Relaxed surfaces of Ca27C27PdSe8 (P-6m2)

Miller indices refer to the conventional cell with roughly a = 12.3 Å, c = 9.3 Å. A slab's termination, or an adsorbate's site, needn't be the most stable one. Unless it was free, the lattice is the bulk crystal's, which may come from another functional.

A (10-10) slab (27 C, 27 Ca, 1 Pd and 8 Se atoms), relaxed in r2SCAN with the first 27 atoms held:
63
Lattice="9.2353 0 0 0 12.2222 0 0 0 25.6048" pbc="T T F"
Ca 0 2.037 11.038
Se 4.618 2.047 11.036
Ca 0 6.111 11.038
Pd 4.618 6.111 11.038
Ca 0 10.186 11.038
Se 4.618 10.175 11.036
Ca 2.818 0 12.214
Ca 6.417 0 12.214
Ca 2.815 4.075 12.214
Ca 6.421 4.075 12.214
Ca 2.815 8.147 12.214
Ca 6.421 8.147 12.214
C 0 2.037 13.391
C 1.329 2.036 13.391
C 7.906 2.036 13.391
C 0 6.111 13.392
C 1.329 6.111 13.397
C 7.906 6.111 13.397
C 0 10.186 13.391
C 1.329 10.187 13.391
C 7.906 10.187 13.391
Ca 0 0 14.567
Se 4.618 0 14.567
Ca 0 4.074 14.567
Se 4.618 4.081 14.559
Ca 0 8.148 14.567
Se 4.618 8.141 14.559
Se 4.618 0 7.652
Se 4.618 4.105 7.782
Se 4.618 8.117 7.782
Ca 2.852 2.025 8.773
Ca 6.383 2.025 8.773
Ca 2.815 6.111 8.79
Ca 6.421 6.111 8.79
Ca 2.852 10.198 8.773
Ca 6.383 10.198 8.773
C 0 0 9.794
C 0 4.074 9.794
C 0 8.148 9.794
C 1.322 0 9.962
C 7.913 0 9.962
C 1.322 4.069 9.963
C 7.914 4.069 9.963
C 1.322 8.153 9.963
C 7.914 8.153 9.963
Ca 2.692 2.041 15.593
Ca 6.544 2.041 15.593
Ca 2.694 6.111 15.586
Ca 6.542 6.111 15.586
Ca 2.692 10.182 15.593
Ca 6.544 10.182 15.593
C 1.33 0 16.837
C 7.906 0 16.837
C 1.33 4.072 16.836
C 7.906 4.072 16.836
C 1.33 8.15 16.836
C 7.906 8.15 16.836
C 0 0 16.878
C 0 4.072 16.879
C 0 8.15 16.879
Ca 0 2.036 18.113
Ca 0 6.111 18.107
Ca 0 10.186 18.113

A (11-20) slab (54 C, 54 Ca, 2 Pd and 16 Se atoms), relaxed in r2SCAN with the first 42 atoms held:
126
Lattice="9.2353 0 0 0 21.1695 0 0 0 25.226" pbc="T T F"
Ca 0 0 11.594
Se 4.618 -0.002 11.605
C 0 2.352 11.594
C 1.329 2.353 11.593
C 7.906 2.353 11.593
Ca 2.818 4.705 11.595
Ca 6.417 4.705 11.595
Ca 0 7.056 11.595
Se 4.618 7.067 11.591
C 0 9.408 11.595
C 1.329 9.405 11.6
C 7.906 9.405 11.6
Ca 2.815 11.76 11.594
Ca 6.421 11.76 11.594
Ca 0 14.114 11.595
Se 4.618 14.105 11.588
C 0 16.465 11.595
C 1.329 16.465 11.595
C 7.906 16.465 11.595
Ca 2.818 18.818 11.596
Ca 6.417 18.818 11.596
Ca 2.815 1.176 13.632
Ca 6.421 1.176 13.632
Ca 0 3.529 13.631
Se 4.618 3.52 13.638
C 0 5.88 13.631
C 1.329 5.88 13.631
C 7.906 5.88 13.631
Ca 2.818 8.234 13.63
Ca 6.417 8.234 13.63
Ca 0 10.585 13.632
Se 4.618 10.583 13.621
C 0 12.937 13.632
C 1.329 12.938 13.633
C 7.906 12.938 13.633
Ca 2.818 15.289 13.631
Ca 6.417 15.289 13.631
Ca 0 17.641 13.631
Se 4.618 17.651 13.635
C 0 19.993 13.631
C 1.329 19.99 13.626
C 7.906 19.99 13.626
Se 4.618 6.744 7.3
Se 4.618 20.862 7.328
Ca 0 0.388 7.389
Ca 0 7.431 7.373
Se 4.618 13.779 7.363
Ca 0 14.478 7.397
C 0 2.676 7.513
C 0 9.713 7.521
C 0 16.774 7.517
C 1.315 2.554 7.684
C 7.921 2.554 7.684
C 1.314 9.587 7.69
C 7.921 9.587 7.69
C 1.315 16.658 7.69
C 7.92 16.658 7.69
Ca 2.78 4.586 7.803
Ca 6.455 4.586 7.803
Ca 2.779 18.701 7.811
Ca 6.456 18.701 7.811
Ca 2.828 11.598 7.882
Ca 6.407 11.598 7.882
Ca 2.808 8.153 9.344
Ca 6.427 8.153 9.344
Ca 2.814 1.124 9.379
Ca 6.421 1.124 9.379
C 0 5.993 9.387
C 1.326 5.973 9.414
C 7.909 5.973 9.414
C 0 13.043 9.408
C 1.326 13.028 9.437
C 7.909 13.028 9.437
Ca 2.816 15.227 9.377
Ca 6.419 15.227 9.377
C 0 20.109 9.391
C 1.326 20.095 9.418
C 7.909 20.095 9.418
Se 4.618 3.424 9.607
Ca 0 3.596 9.626
Ca 0 10.647 9.626
Se 4.618 17.533 9.611
Ca 0 17.707 9.624
Pd 4.618 10.382 9.77
Pd 4.618 20.966 15.456
Ca 0 0.062 15.6
Se 4.618 6.948 15.615
Ca 0 7.123 15.602
Se 4.618 14.008 15.619
Ca 0 14.181 15.6
C 1.326 2.443 15.789
C 7.909 2.443 15.789
C 0 2.459 15.818
Ca 2.816 4.642 15.849
Ca 6.419 4.642 15.849
C 0 9.525 15.835
C 1.326 9.51 15.808
C 7.909 9.51 15.808
Ca 2.814 11.709 15.847
Ca 6.421 11.709 15.847
C 0 16.578 15.839
C 1.326 16.558 15.812
C 7.909 16.558 15.812
Ca 2.808 18.738 15.882
Ca 6.427 18.738 15.882
Ca 2.828 1.014 17.344
Ca 6.407 1.014 17.344
Ca 2.779 8.116 17.415
Ca 6.456 8.116 17.415
Ca 2.78 15.17 17.423
Ca 6.455 15.17 17.423
C 1.315 6.073 17.536
C 7.92 6.073 17.536
C 1.315 13.139 17.542
C 7.921 13.139 17.542
C 1.314 20.172 17.536
C 7.921 20.172 17.536
C 0 6.189 17.709
C 0 13.261 17.713
C 0 20.298 17.705
Ca 0 3.894 17.829
Ca 0 10.973 17.837
Se 4.618 3.194 17.863
Se 4.618 10.277 17.898
Se 4.618 17.329 17.925
Ca 0 18.015 17.853

A (10-10) slab (27 C, 27 Ca, 1 Pd and 8 Se atoms), relaxed in r2SCAN with the first 21 atoms held:
63
Lattice="9.2353 0 0 0 12.2222 0 0 0 24.4315" pbc="T T F"
Ca 0 2.037 11.041
Se 4.618 2.03 11.032
Ca 0 6.111 11.04
Se 4.618 6.111 11.04
Ca 0 10.185 11.041
Se 4.618 10.192 11.032
Ca 2.818 0 12.214
Ca 6.417 0 12.214
Ca 2.818 4.073 12.217
Ca 6.417 4.073 12.217
Ca 2.818 8.149 12.217
Ca 6.417 8.149 12.217
C 0 2.037 13.392
C 1.329 2.038 13.392
C 7.906 2.038 13.392
C 0 6.111 13.392
C 1.329 6.111 13.391
C 7.906 6.111 13.391
C 0 10.185 13.392
C 1.329 10.184 13.392
C 7.906 10.184 13.392
Ca 0 0 7.414
Pd 4.618 0 7.391
Ca 0 4.082 7.42
Ca 0 8.14 7.42
Se 4.618 4.044 7.535
Se 4.618 8.178 7.535
Ca 2.928 6.111 8.742
Ca 6.308 6.111 8.742
Ca 2.929 2.009 8.751
Ca 6.306 2.009 8.751
Ca 2.929 10.214 8.751
Ca 6.306 10.214 8.751
C 0 0 9.804
C 1.329 0 9.799
C 7.907 0 9.799
C 0 4.073 9.797
C 1.329 4.073 9.78
C 7.907 4.073 9.78
C 0 8.149 9.797
C 1.329 8.149 9.78
C 7.907 8.149 9.78
Ca 0 0 14.543
Ca 0 4.074 14.544
Ca 0 8.148 14.544
Se 4.618 0 14.733
Se 4.618 4.074 14.73
Se 4.618 8.149 14.73
Ca 2.641 2.037 15.776
Ca 6.594 2.037 15.776
Ca 2.641 6.111 15.776
Ca 6.594 6.111 15.776
Ca 2.641 10.186 15.776
Ca 6.594 10.186 15.776
C 1.299 0 16.677
C 7.936 0 16.677
C 1.299 4.075 16.677
C 7.936 4.075 16.677
C 1.299 8.147 16.677
C 7.936 8.147 16.677
C 0 0 16.898
C 0 4.073 16.899
C 0 8.149 16.899

A (20-21) slab (81 C, 81 Ca, 3 Pd and 24 Se atoms), relaxed in r2SCAN with the first 78 atoms held:
189
Lattice="12.2222 0 0 6.1111 21.2885 0 0 0 29.1756" pbc="T T F"
Ca 8.149 16.132 11.843
Ca 12.222 16.133 11.841
Ca 16.296 16.132 11.843
Ca 6.111 9.49 12.104
Ca 10.183 9.486 12.102
Ca 14.261 9.486 12.102
C 6.111 14.256 12.121
C 10.184 14.255 12.122
C 14.26 14.255 12.122
C 2.036 0.427 12.332
C 6.111 0.424 12.337
C 10.187 0.427 12.332
Ca 4.074 12.517 12.482
Ca 8.149 12.517 12.482
Ca 12.222 12.517 12.482
C 2.037 1.58 12.992
C 6.111 1.58 12.993
C 10.186 1.58 12.992
Se 2.047 6.758 13.245
Pd 6.111 6.756 13.247
Se 10.175 6.758 13.245
Ca 4.075 4.608 13.371
Ca 8.147 4.608 13.371
Ca 12.222 4.611 13.372
Ca 8.149 19.254 13.632
Ca 12.222 19.255 13.63
Ca 16.296 19.254 13.632
C 2.036 2.733 13.654
C 6.111 2.73 13.659
C 10.187 2.733 13.654
C 4.068 10.196 13.859
C 8.154 10.196 13.859
C 12.222 10.194 13.863
Ca 4.074 0.996 14.013
Ca 8.148 0.996 14.013
Ca 12.222 0.996 14.013
C 4.073 11.348 14.522
C 8.149 11.348 14.522
C 12.222 11.348 14.523
Se 8.145 16.519 14.787
Se 12.222 16.524 14.778
Se 16.3 16.519 14.787
Ca 6.111 14.374 14.903
Ca 10.183 14.377 14.905
Ca 14.261 14.377 14.905
Ca 4.075 7.736 15.164
Ca 8.147 7.736 15.164
Ca 12.222 7.733 15.162
C 4.068 12.502 15.181
C 8.154 12.502 15.181
C 12.222 12.5 15.184
C 6.111 19.963 15.391
C 10.184 19.962 15.392
C 14.26 19.962 15.392
Ca 6.111 10.763 15.543
Ca 10.186 10.763 15.543
Ca 14.259 10.763 15.543
C 6.111 21.115 16.053
C 10.185 21.115 16.053
C 14.26 21.115 16.053
Se 4.081 5.006 16.301
Se 8.141 5.006 16.301
Se 12.222 5.002 16.308
Ca 2.038 2.856 16.435
Ca 6.111 2.858 16.432
Ca 10.185 2.856 16.435
C 4.073 0.979 16.714
C 8.149 0.979 16.714
C 12.222 0.98 16.713
Ca 6.111 17.503 16.696
Ca 10.183 17.499 16.694
Ca 14.261 17.499 16.694
C 6.111 8.437 16.929
C 10.187 8.44 16.924
C 14.258 8.44 16.924
Ca 8.149 20.53 17.073
Ca 12.222 20.53 17.074
Ca 16.296 20.53 17.073
Ca 6.111 1.345 8.034
Ca 2.047 1.438 7.995
Ca 10.175 1.438 7.995
C 4.071 13.601 8.288
C 8.151 13.601 8.288
C 12.222 13.633 8.289
C 8.146 14.901 8.445
C 12.222 14.936 8.438
C 16.298 14.901 8.445
Pd 12.222 20.032 8.631
Se 8.168 20.052 8.578
Se 16.277 20.052 8.578
Ca 6.111 17.776 8.847
Ca 10.125 17.756 8.858
Ca 14.32 17.756 8.858
C 8.137 16.13 8.996
C 16.307 16.13 8.996
C 12.222 16.164 8.994
C 4.06 2.229 9.216
C 8.162 2.229 9.216
C 12.222 2.227 9.198
Ca 4.072 11.368 9.28
Ca 8.15 11.368 9.28
Ca 12.222 11.382 9.274
Ca 6.111 14.325 9.41
Ca 10.186 14.329 9.409
Ca 14.258 14.329 9.409
C 12.222 3.45 9.766
C 4.066 3.454 9.774
C 8.156 3.454 9.774
Se 4.077 8.532 10.077
Se 8.146 8.532 10.077
Se 12.222 8.536 10.057
Ca 2.045 6.385 10.394
Ca 6.111 6.383 10.414
Ca 10.177 6.385 10.394
C 4.061 4.509 10.573
C 8.162 4.509 10.573
C 12.222 4.499 10.571
Ca 6.111 20.98 10.608
Ca 10.202 20.988 10.609
Ca 14.243 20.988 10.609
C 6.111 11.909 10.872
C 10.188 11.91 10.868
C 14.257 11.91 10.868
Ca 2.035 2.884 10.989
Ca 6.111 2.889 10.983
Ca 10.187 2.884 10.989
C 6.111 13.1 11.47
C 10.186 13.101 11.468
C 14.259 13.101 11.468
Se 6.111 18.291 11.739
Se 10.187 18.29 11.737
Se 14.257 18.29 11.737
C 6.111 9.604 17.564
C 10.209 9.594 17.579
C 14.236 9.594 17.579
Pd 6.111 14.755 17.794
Se 10.178 14.769 17.762
Se 14.267 14.769 17.762
Ca 4.042 12.525 17.989
Ca 8.18 12.525 17.989
Ca 12.222 12.502 18.012
Ca 2.081 6.092 18.073
Ca 10.142 6.092 18.073
C 6.111 10.784 18.173
C 10.202 10.756 18.209
C 14.243 10.756 18.209
Ca 6.111 5.897 18.401
Ca 4.075 9.007 18.625
Ca 8.147 9.007 18.625
C 8.192 18.14 18.643
C 16.252 18.14 18.643
Ca 12.222 8.909 18.706
C 12.222 18.055 18.665
C 12.222 19.301 19.133
C 8.142 19.373 19.145
C 16.303 19.373 19.145
Ca 4.071 1.29 19.33
Ca 8.151 1.29 19.33
Ca 12.222 1.289 19.348
Se 6.111 3.18 19.371
Se 2.032 3.316 19.491
Se 10.19 3.316 19.491
Ca 8.12 15.633 19.521
Ca 12.222 15.568 19.546
Ca 16.324 15.633 19.521
C 12.222 20.534 19.638
C 8.11 20.6 19.659
C 16.334 20.6 19.659
C 3.863 6.849 20.016
C 8.359 6.849 20.016
C 12.222 6.713 20.166
Ca 10.178 19.05 20.336
Ca 14.266 19.05 20.336
Ca 6.111 19.072 20.377
C 3.906 7.998 20.732
C 8.316 7.998 20.732
C 12.222 7.914 20.845
Se 12.222 13.039 20.836
Se 4.042 13.099 20.799
Se 8.181 13.099 20.799
Ca 6.111 11.103 20.889
Ca 10.197 10.948 20.967
Ca 14.247 10.948 20.967
Ca 2.015 5.725 21.137
Ca 10.207 5.725 21.137
C 4.224 9.19 21.194
C 7.998 9.19 21.194
C 12.222 9.171 21.176
Ca 6.111 7.589 21.582

A (11-21) slab (81 C, 81 Ca, 3 Pd and 24 Se atoms), relaxed in r2SCAN with the first 84 atoms held:
189
Lattice="15.3191 0 0 0.6919 15.3034 0 0 0 30.2018" pbc="T T F"
Ca 5.568 0.441 11.766
C 3.942 2.142 11.766
Ca 0.692 5.542 11.766
C 14.386 7.242 11.766
Ca 11.135 10.643 11.766
C 9.509 12.344 11.766
Ca 12.686 3.991 11.91
Ca 7.814 9.095 11.91
Ca 2.934 14.194 11.911
C 4.743 2.908 12.499
C 15.188 8.007 12.499
C 10.307 13.114 12.499
Se 11.605 1.319 12.621
Se 6.732 6.431 12.606
Se 1.842 11.536 12.618
C 15.21 3.151 12.73
C 10.334 8.246 12.736
C 5.458 13.351 12.732
Ca 8.893 0.363 13.321
Ca 4.017 5.465 13.321
Ca 14.457 10.565 13.319
Ca 2.318 2.215 13.464
C 0.692 3.916 13.464
Ca 12.761 7.315 13.465
C 11.135 9.016 13.465
Ca 7.884 12.417 13.465
C 6.26 14.117 13.465
Ca 14.314 0.666 13.611
Ca 9.436 5.767 13.606
Ca 4.56 10.867 13.607
C 1.493 4.682 14.197
C 11.936 9.778 14.203
C 7.061 14.883 14.198
Se 8.351 3.102 14.314
Se 3.476 8.203 14.314
Pd 13.919 13.304 14.314
C 11.96 4.923 14.429
C 7.082 10.024 14.431
C 2.212 15.125 14.425
Ca 5.64 2.139 15.021
Ca 0.765 7.24 15.02
Ca 11.208 12.338 15.017
C 2.318 0.588 15.162
Ca 14.385 3.989 15.163
C 12.761 5.689 15.163
Ca 9.51 9.089 15.164
C 7.884 10.79 15.164
Ca 4.635 14.191 15.163
Ca 11.063 2.437 15.307
Ca 6.186 7.539 15.307
Ca 1.312 12.643 15.309
C 3.123 1.353 15.892
C 13.562 6.455 15.896
C 8.685 11.556 15.898
Se 5.098 4.87 16.021
Se 15.539 9.985 16.01
Se 10.677 15.075 16.007
C 13.58 1.601 16.129
C 8.708 6.698 16.129
C 3.834 11.797 16.129
Ca 2.389 3.909 16.717
Ca 12.834 9.015 16.717
Ca 7.959 14.115 16.718
Ca 0.692 0.661 16.862
C 14.385 2.363 16.862
Ca 11.135 5.762 16.862
C 9.51 7.463 16.862
Ca 6.26 10.864 16.862
C 4.635 12.564 16.862
Ca 7.809 4.212 17.007
Ca 2.935 9.313 17.006
Ca 13.382 14.416 17.007
C 15.182 3.132 17.595
C 10.311 8.229 17.595
C 5.437 13.329 17.595
Se 6.718 1.554 17.714
Se 1.853 6.641 17.717
Se 12.299 11.753 17.703
C 10.334 3.369 17.828
C 5.458 8.472 17.826
C 15.902 13.568 17.832
Ca 4.013 0.584 18.415
Ca 14.461 5.685 18.417
Ca 9.584 10.787 18.417
Ca 2.312 3.696 7.321
Se 12.47 7.536 7.286
Se 0.949 1.287 7.454
Ca 12.487 10.491 7.577
Pd 10.069 7.856 7.722
C 4.584 2.83 7.909
C 11.063 12.45 8.2
Ca 6.829 1.811 8.31
C 5.457 3.741 8.318
C 0.717 7.478 8.307
Ca 13.54 0.404 8.432
Ca 3.479 10.387 8.546
C 11.625 13.597 8.531
Ca 8.478 5.608 8.57
Ca 14.465 5.644 8.605
Ca 3.473 0.54 8.651
C 1.191 8.618 8.697
Se 7.835 8.323 8.773
Ca 9.62 10.569 8.878
C 6.362 4.447 9.005
Se 3.555 13.089 9.13
C 11.936 14.791 9.072
Se 13.121 3.062 9.179
C 1.34 9.843 9.269
C 1.565 4.579 9.499
C 7.085 14.834 9.517
Ca 14.402 8.772 9.832
C 12.004 9.773 9.781
Ca 9.595 13.871 9.778
Ca 10.583 1.738 10.035
C 2.343 5.516 10.037
C 7.26 0.338 10.112
Ca 5.461 6.941 10.071
Ca 0.721 12.033 10.113
Ca 0.546 2.325 10.232
Ca 4.015 3.857 10.204
Ca 11.33 7.369 10.193
C 12.89 10.658 10.245
Ca 6.154 12.531 10.345
C 8.059 1.229 10.698
Se 9.961 4.71 10.809
C 3.153 6.224 10.82
Se 5.078 9.764 10.827
C 13.74 11.433 10.874
Se 15.558 14.884 10.877
C 3.133 1.34 11.089
C 13.596 6.418 11.086
C 8.678 11.547 11.08
Ca 12.828 13.809 11.413
Ca 2.245 8.703 11.51
Ca 7.319 3.616 11.564
Ca 7.771 7.482 18.447
Ca 12.663 2.395 18.456
Ca 2.9 12.589 18.451
C 11.095 4.155 18.582
C 6.227 9.256 18.578
C 1.351 14.354 18.58
Ca 9.468 0.934 18.799
Ca 4.577 6.011 18.813
Ca 15.031 11.135 18.786
C 11.918 4.939 19.283
C 7.052 10.038 19.276
C 2.183 15.126 19.283
Se 8.996 13.491 19.543
Pd 3.477 3.297 19.596
C 7.022 5.087 19.569
Se 13.869 8.392 19.552
C 2.121 10.185 19.607
C 12.564 15.288 19.616
Ca 0.68 2.41 19.92
Ca 11.085 7.505 19.929
Ca 6.209 12.606 19.927
C 12.761 0.799 20.167
C 7.892 5.896 20.156
C 3.002 11 20.165
Ca 6.278 2.68 20.295
Ca 1.391 7.772 20.28
Ca 11.843 12.882 20.269
Ca 9.571 4.231 20.444
Ca 4.686 9.332 20.421
Ca 15.136 14.432 20.428
C 13.656 1.605 20.722
C 8.768 6.706 20.734
C 3.892 11.81 20.724
C 8.52 1.931 21.158
Se 15.461 5.05 21.233
C 3.609 7.065 21.189
C 14.074 12.148 21.157
Se 5.707 15.259 21.245
Se 10.581 10.15 21.253
Ca 12.867 3.883 21.52
Ca 7.979 8.976 21.532
Ca 3.104 14.1 21.519
C 9.632 2.311 21.805
C 4.723 7.449 21.826
Ca 13.309 10.024 21.834
C 15.188 12.521 21.805
Ca 8.438 15.114 21.832
Ca 2.87 4.9 21.855
C 10.752 2.888 22.191
Ca 6.636 5.81 22.202
C 5.857 8.01 22.194
C 0.991 13.095 22.191
Ca 11.602 0.724 22.267
Ca 1.848 10.934 22.266
